Computed properties of CaLaZn3In (P3m1)

This crystal was derived from BaLaZn4 (P6/mmm; itself a constructed crystal) by replacing 25% of the Zn by In in an ordered pattern, then replacing Ba by Ca.

PBEsol: plane-wave DFT (our DFT code), gave the structure
HSE06: hybrid DFT (our DFT code), relaxed for itself
MACE-MPA-0: machine-learned potential, relaxed for itself

Computing times, on virtual CPUs of a shared AMD EPYC server
Method | k-points | One run
PBEsol (our DFT code) | 9×9×5 | 33 s on 1 CPU
r2SCAN (our DFT code) | 9×9×5 | 49 s on 1 CPU
HSE06 (our DFT code) | 7×7×4 | 50 s on 4 CPUs
MACE-MPA-0 | n/a | under 1 s on 1 CPU
One run is the wall time to compute the 6-atom cell from scratch, at fixed geometry with those k-points, plus any analysis of its bands, orbitals and charges, which differs between methods.

A machine-learned potential finds that this structure, once disturbed, distorts and gains at least 10 meV per atom. HSE06 tends to make a metal's bands too wide and its moments too large, so a GGA is often nearer to measurement. The density of states is a broadened average over interpolated bands, and can be 20% or more from the value at the Fermi level itself.

data_CaLaZn3In
_symmetry_space_group_name_H-M 'P3m1'
_symmetry_Int_Tables_number 156
_cell_length_a 4.597
_cell_length_b 4.597
_cell_length_c 7.525
_cell_angle_alpha 90
_cell_angle_beta 90
_cell_angle_gamma 120
loop_
_atom_site_label
_atom_site_fract_x
_atom_site_fract_y
_atom_site_fract_z
In1 0.3333 0.6667 0.2417
Zn1 0.6667 0.3333 0.7453
Zn2 0.6667 0.3333 0.2623
Zn3 0.3333 0.6667 0.7553
Ca1 0 0 0.9889
La1 0 0 0.5066

Property | PBEsol | HSE06 | MACE-MPA-0
Formation energy (eV/atom) | −0.351 | −0.403 | −0.378
Volume per atom (Å³) | 22.95 | 24.49 | 23.79
Bulk modulus (GPa) | 49 | 43 | 43
Density of states at E_F (states/eV per atom) | 0.80 | 0.51 | n/a
Shear modulus (GPa) | 26 | 26 | 28
Debye temperature from elasticity (K) | 245 | 246 | 256

It has no band gap in PBEsol. It has none in HSE06 either. VdW-DF2 in the program VASP disagrees on the volume per atom, giving 26.30 Å³.

At 0 K, PBEsol finds no imaginary vibration at the zone centre, though MACE-MPA-0 finds it unstable, with imaginary vibration in a supercell of 48 atoms (down to 29i cm⁻¹).